Relaxed structures from a DFT study of these cases:
- Co on Si's site in Mo3Si (Pm-3n)
- Co on Mo's site in Mo3Si (Pm-3n)

They can include metastable forms and reference structures, such as a clean host or a free molecule. Learned potentials proposed many of the starting structures, and made any amorphous part.

A periodic cell (CoMo162Si53, net moment 1.8 μB), relaxed in r2SCAN:
216
Lattice="14.6531 0 0 0 14.6531 0 0 0 14.6531" pbc="T T T"
Co 0 0 0
Si 4.863 0 0
Si 9.791 0 0
Mo 1.225 2.433 0
Mo 3.659 2.446 0
Mo 6.104 2.438 0
Mo 8.549 2.438 0
Mo 10.994 2.446 0
Mo 13.428 2.433 0
Si 0 4.863 0
Si 4.884 4.883 0
Si 9.769 4.883 0
Mo 1.22 7.327 0
Mo 3.663 7.327 0
Mo 6.105 7.327 0
Mo 8.548 7.327 0
Mo 10.99 7.327 0
Mo 13.433 7.327 0
Si 0 9.791 0
Si 4.884 9.77 0
Si 9.769 9.77 0
Mo 1.225 12.22 0
Mo 3.659 12.207 0
Mo 6.104 12.216 0
Mo 8.549 12.216 0
Mo 10.994 12.207 0
Mo 13.428 12.22 0
Mo 2.433 0 1.225
Mo 7.327 0 1.22
Mo 12.22 0 1.225
Mo 2.443 4.886 1.222
Mo 7.327 4.884 1.221
Mo 12.21 4.886 1.222
Mo 2.443 9.767 1.222
Mo 7.327 9.769 1.221
Mo 12.21 9.767 1.222
Mo 0 1.225 2.433
Mo 4.886 1.222 2.443
Mo 9.767 1.222 2.443
Si 2.442 2.442 2.442
Si 7.327 2.443 2.441
Si 12.211 2.442 2.442
Mo 0 3.659 2.446
Mo 4.885 3.664 2.442
Mo 9.768 3.664 2.442
Mo 0 6.104 2.438
Mo 4.884 6.106 2.442
Mo 9.769 6.106 2.442
Si 2.441 7.327 2.443
Si 7.327 7.327 2.442
Si 12.212 7.327 2.443
Mo 0 8.549 2.438
Mo 4.884 8.547 2.442
Mo 9.769 8.547 2.442
Mo 0 10.994 2.446
Mo 4.885 10.989 2.442
Mo 9.768 10.989 2.442
Si 2.442 12.211 2.442
Si 7.327 12.21 2.441
Si 12.211 12.211 2.442
Mo 0 13.428 2.433
Mo 4.886 13.431 2.443
Mo 9.767 13.431 2.443
Mo 2.446 0 3.659
Mo 7.327 0 3.663
Mo 12.207 0 3.659
Mo 2.442 4.885 3.664
Mo 7.327 4.886 3.663
Mo 12.211 4.885 3.664
Mo 2.442 9.768 3.664
Mo 7.327 9.767 3.663
Mo 12.211 9.768 3.664
Si 0 0 4.863
Si 4.883 0 4.884
Si 9.77 0 4.884
Mo 1.222 2.443 4.886
Mo 3.664 2.442 4.885
Mo 6.106 2.442 4.884
Mo 8.547 2.442 4.884
Mo 10.989 2.442 4.885
Mo 13.431 2.443 4.886
Si 0 4.884 4.883
Si 4.884 4.884 4.884
Si 9.769 4.884 4.884
Mo 1.221 7.327 4.884
Mo 3.663 7.327 4.886
Mo 6.105 7.327 4.884
Mo 8.548 7.327 4.884
Mo 10.99 7.327 4.886
Mo 13.432 7.327 4.884
Si 0 9.769 4.883
Si 4.884 9.769 4.884
Si 9.769 9.769 4.884
Mo 1.222 12.21 4.886
Mo 3.664 12.211 4.885
Mo 6.106 12.211 4.884
Mo 8.547 12.211 4.884
Mo 10.989 12.211 4.885
Mo 13.431 12.21 4.886
Mo 2.438 0 6.104
Mo 7.327 0 6.105
Mo 12.216 0 6.104
Mo 2.442 4.884 6.106
Mo 7.327 4.884 6.105
Mo 12.211 4.884 6.106
Mo 2.442 9.769 6.106
Mo 7.327 9.769 6.105
Mo 12.211 9.769 6.106
Mo 0 1.22 7.327
Mo 4.884 1.221 7.327
Mo 9.769 1.221 7.327
Si 2.443 2.441 7.327
Si 7.327 2.442 7.327
Si 12.21 2.441 7.327
Mo 0 3.663 7.327
Mo 4.886 3.663 7.327
Mo 9.767 3.663 7.327
Mo 0 6.105 7.327
Mo 4.884 6.105 7.327
Mo 9.769 6.105 7.327
Si 2.442 7.327 7.327
Si 7.327 7.327 7.327
Si 12.212 7.327 7.327
Mo 0 8.548 7.327
Mo 4.884 8.548 7.327
Mo 9.769 8.548 7.327
Mo 0 10.99 7.327
Mo 4.886 10.99 7.327
Mo 9.767 10.99 7.327
Si 2.443 12.212 7.327
Si 7.327 12.212 7.327
Si 12.21 12.212 7.327
Mo 0 13.433 7.327
Mo 4.884 13.432 7.327
Mo 9.769 13.432 7.327
Mo 2.438 0 8.549
Mo 7.327 0 8.548
Mo 12.216 0 8.549
Mo 2.442 4.884 8.547
Mo 7.327 4.884 8.548
Mo 12.211 4.884 8.547
Mo 2.442 9.769 8.547
Mo 7.327 9.769 8.548
Mo 12.211 9.769 8.547
Si 0 0 9.791
Si 4.883 0 9.769
Si 9.77 0 9.769
Mo 1.222 2.443 9.767
Mo 3.664 2.442 9.768
Mo 6.106 2.442 9.769
Mo 8.547 2.442 9.769
Mo 10.989 2.442 9.768
Mo 13.431 2.443 9.767
Si 0 4.884 9.77
Si 4.884 4.884 9.769
Si 9.769 4.884 9.769
Mo 1.221 7.327 9.769
Mo 3.663 7.327 9.767
Mo 6.105 7.327 9.769
Mo 8.548 7.327 9.769
Mo 10.99 7.327 9.767
Mo 13.432 7.327 9.769
Si 0 9.769 9.77
Si 4.884 9.769 9.769
Si 9.769 9.769 9.769
Mo 1.222 12.21 9.767
Mo 3.664 12.211 9.768
Mo 6.106 12.211 9.769
Mo 8.547 12.211 9.769
Mo 10.989 12.211 9.768
Mo 13.431 12.21 9.767
Mo 2.446 0 10.994
Mo 7.327 0 10.99
Mo 12.207 0 10.994
Mo 2.442 4.885 10.989
Mo 7.327 4.886 10.99
Mo 12.211 4.885 10.989
Mo 2.442 9.768 10.989
Mo 7.327 9.767 10.99
Mo 12.211 9.768 10.989
Mo 0 1.225 12.22
Mo 4.886 1.222 12.21
Mo 9.767 1.222 12.21
Si 2.442 2.442 12.211
Si 7.327 2.443 12.212
Si 12.211 2.442 12.211
Mo 0 3.659 12.207
Mo 4.885 3.664 12.211
Mo 9.768 3.664 12.211
Mo 0 6.104 12.216
Mo 4.884 6.106 12.211
Mo 9.769 6.106 12.211
Si 2.441 7.327 12.21
Si 7.327 7.327 12.212
Si 12.212 7.327 12.21
Mo 0 8.549 12.216
Mo 4.884 8.547 12.211
Mo 9.769 8.547 12.211
Mo 0 10.994 12.207
Mo 4.885 10.989 12.211
Mo 9.768 10.989 12.211
Si 2.442 12.211 12.211
Si 7.327 12.21 12.212
Si 12.211 12.211 12.211
Mo 0 13.428 12.22
Mo 4.886 13.431 12.21
Mo 9.767 13.431 12.21
Mo 2.433 0 13.428
Mo 7.327 0 13.433
Mo 12.22 0 13.428
Mo 2.443 4.886 13.431
Mo 7.327 4.884 13.432
Mo 12.21 4.886 13.431
Mo 2.443 9.767 13.431
Mo 7.327 9.769 13.432
Mo 12.21 9.767 13.431

A periodic cell (CoMo161Si54, net moment 1.9 μB), relaxed in r2SCAN:
216
Lattice="14.6531 0 0 0 14.6531 0 0 0 14.6531" pbc="T T T"
Si 0.007 0 0
Si 4.877 0 0
Si 9.769 0 0.002
Mo 1.221 2.443 0.008
Mo 3.663 2.443 0.008
Mo 6.104 2.441 0.001
Mo 8.547 2.44 0.002
Mo 10.991 2.44 0.002
Mo 13.433 2.441 0.001
Si 0 4.885 -0.001
Si 4.885 4.885 -0.001
Si 9.769 4.883 0.001
Mo 1.222 7.327 0.001
Mo 3.662 7.327 0.001
Mo 6.105 7.327 0.003
Mo 8.547 7.327 0
Mo 10.99 7.327 0
Mo 13.432 7.327 0.003
Si 0 9.768 -0.001
Si 4.885 9.768 -0.001
Si 9.769 9.77 0.001
Mo 1.221 12.21 0.008
Mo 3.663 12.21 0.008
Mo 6.104 12.212 0.001
Mo 8.547 12.213 0.002
Mo 10.991 12.213 0.002
Mo 13.433 12.212 0.001
Mo 2.442 0 1.237
Mo 7.321 0 1.225
Mo 12.217 0 1.225
Mo 2.442 4.874 1.223
Mo 7.326 4.883 1.222
Mo 12.212 4.883 1.222
Mo 2.442 9.779 1.223
Mo 7.326 9.77 1.222
Mo 12.212 9.77 1.222
Mo 0.012 1.22 2.439
Mo 4.872 1.22 2.439
Mo 9.769 1.22 2.446
Si 7.322 2.441 2.444
Si 12.216 2.441 2.444
Mo 0.005 3.665 2.441
Mo 4.879 3.665 2.441
Mo 9.769 3.662 2.442
Mo 0.001 6.104 2.443
Mo 4.884 6.104 2.443
Mo 9.769 6.105 2.443
Si 2.442 7.327 2.439
Si 7.326 7.327 2.443
Si 12.211 7.327 2.443
Mo 0.001 8.549 2.443
Mo 4.884 8.549 2.443
Mo 9.769 8.548 2.443
Mo 0.005 10.988 2.441
Mo 4.879 10.988 2.441
Mo 9.769 10.991 2.442
Si 7.322 12.212 2.444
Si 12.216 12.212 2.444
Mo 0.012 13.433 2.439
Mo 4.872 13.433 2.439
Mo 9.769 13.433 2.446
Si 2.442 2.395 2.465
Si 2.442 12.258 2.465
Co 2.442 0 3.663
Mo 7.319 0 3.665
Mo 12.218 0 3.665
Mo 2.442 4.877 3.662
Mo 7.325 4.882 3.663
Mo 12.213 4.882 3.663
Mo 2.442 9.776 3.662
Mo 7.325 9.771 3.663
Mo 12.213 9.771 3.663
Si 0.047 0 4.861
Si 4.837 0 4.861
Si 9.769 0 4.887
Mo 1.222 2.43 4.888
Mo 3.662 2.43 4.888
Mo 6.107 2.437 4.885
Mo 8.546 2.442 4.883
Mo 10.991 2.442 4.883
Mo 13.431 2.437 4.885
Si 0.001 4.879 4.882
Si 4.884 4.879 4.882
Si 9.769 4.884 4.884
Mo 1.222 7.327 4.881
Mo 3.663 7.327 4.881
Mo 6.104 7.327 4.884
Mo 8.547 7.327 4.884
Mo 10.99 7.327 4.884
Mo 13.433 7.327 4.884
Si 0.001 9.774 4.882
Si 4.884 9.774 4.882
Si 9.769 9.769 4.884
Mo 1.222 12.223 4.888
Mo 3.662 12.223 4.888
Mo 6.107 12.216 4.885
Mo 8.546 12.211 4.883
Mo 10.991 12.211 4.883
Mo 13.431 12.216 4.885
Mo 2.442 0 6.089
Mo 7.316 0 6.104
Mo 12.221 0 6.104
Mo 2.442 4.879 6.102
Mo 7.326 4.883 6.105
Mo 12.212 4.883 6.105
Mo 2.442 9.774 6.102
Mo 7.326 9.77 6.105
Mo 12.212 9.77 6.105
Mo -0.001 1.221 7.319
Mo 4.886 1.221 7.319
Mo 9.769 1.22 7.326
Si 2.442 2.435 7.326
Si 7.327 2.442 7.327
Si 12.211 2.442 7.327
Mo 0.001 3.662 7.326
Mo 4.883 3.662 7.326
Mo 9.769 3.663 7.324
Mo 0.002 6.105 7.324
Mo 4.882 6.105 7.324
Mo 9.769 6.105 7.326
Si 2.442 7.327 7.324
Si 7.325 7.327 7.326
Si 12.212 7.327 7.326
Mo 0.002 8.549 7.324
Mo 4.882 8.549 7.324
Mo 9.769 8.548 7.326
Mo 0.001 10.991 7.326
Mo 4.883 10.991 7.326
Mo 9.769 10.99 7.324
Si 2.442 12.218 7.326
Si 7.327 12.211 7.327
Si 12.211 12.211 7.327
Mo -0.001 13.432 7.319
Mo 4.886 13.432 7.319
Mo 9.769 13.433 7.326
Mo 2.442 0 8.532
Mo 7.326 0 8.546
Mo 12.211 0 8.546
Mo 2.442 4.881 8.546
Mo 7.326 4.885 8.547
Mo 12.212 4.885 8.547
Mo 2.442 9.772 8.546
Mo 7.326 9.769 8.547
Mo 12.212 9.769 8.547
Si 0.004 0 9.763
Si 4.881 0 9.763
Si 9.769 0 9.768
Mo 1.221 2.439 9.768
Mo 3.663 2.439 9.768
Mo 6.105 2.441 9.769
Mo 8.547 2.442 9.769
Mo 10.99 2.442 9.769
Mo 13.433 2.441 9.769
Si 0 4.884 9.768
Si 4.884 4.884 9.768
Si 9.769 4.883 9.768
Mo 1.222 7.327 9.768
Mo 3.663 7.327 9.768
Mo 6.105 7.327 9.768
Mo 8.547 7.327 9.769
Mo 10.99 7.327 9.769
Mo 13.432 7.327 9.768
Si 0 9.77 9.768
Si 4.884 9.77 9.768
Si 9.769 9.77 9.768
Mo 1.221 12.214 9.768
Mo 3.663 12.214 9.768
Mo 6.105 12.212 9.769
Mo 8.547 12.211 9.769
Mo 10.99 12.211 9.769
Mo 13.433 12.212 9.769
Mo 2.442 0 10.99
Mo 7.326 0 10.991
Mo 12.211 0 10.991
Mo 2.442 4.884 10.989
Mo 7.326 4.884 10.99
Mo 12.211 4.884 10.99
Mo 2.442 9.769 10.989
Mo 7.326 9.769 10.99
Mo 12.211 9.769 10.99
Mo 0.003 1.221 12.212
Mo 4.881 1.221 12.212
Mo 9.769 1.22 12.212
Si 2.442 2.438 12.217
Si 7.326 2.442 12.211
Si 12.212 2.442 12.211
Mo 0.002 3.663 12.211
Mo 4.883 3.663 12.211
Mo 9.769 3.663 12.212
Mo 0 6.105 12.211
Mo 4.884 6.105 12.211
Mo 9.769 6.105 12.211
Si 2.442 7.327 12.211
Si 7.326 7.327 12.211
Si 12.212 7.327 12.211
Mo 0 8.548 12.211
Mo 4.884 8.548 12.211
Mo 9.769 8.548 12.211
Mo 0.002 10.99 12.211
Mo 4.883 10.99 12.211
Mo 9.769 10.99 12.212
Si 2.442 12.215 12.217
Si 7.326 12.211 12.211
Si 12.212 12.211 12.211
Mo 0.003 13.432 12.212
Mo 4.881 13.432 12.212
Mo 9.769 13.433 12.212
Mo 2.442 0 13.448
Mo 7.323 0 13.434
Mo 12.215 0 13.434
Mo 2.442 4.884 13.434
Mo 7.327 4.884 13.433
Mo 12.211 4.884 13.433
Mo 2.442 9.769 13.434
Mo 7.327 9.769 13.433
Mo 12.211 9.769 13.433
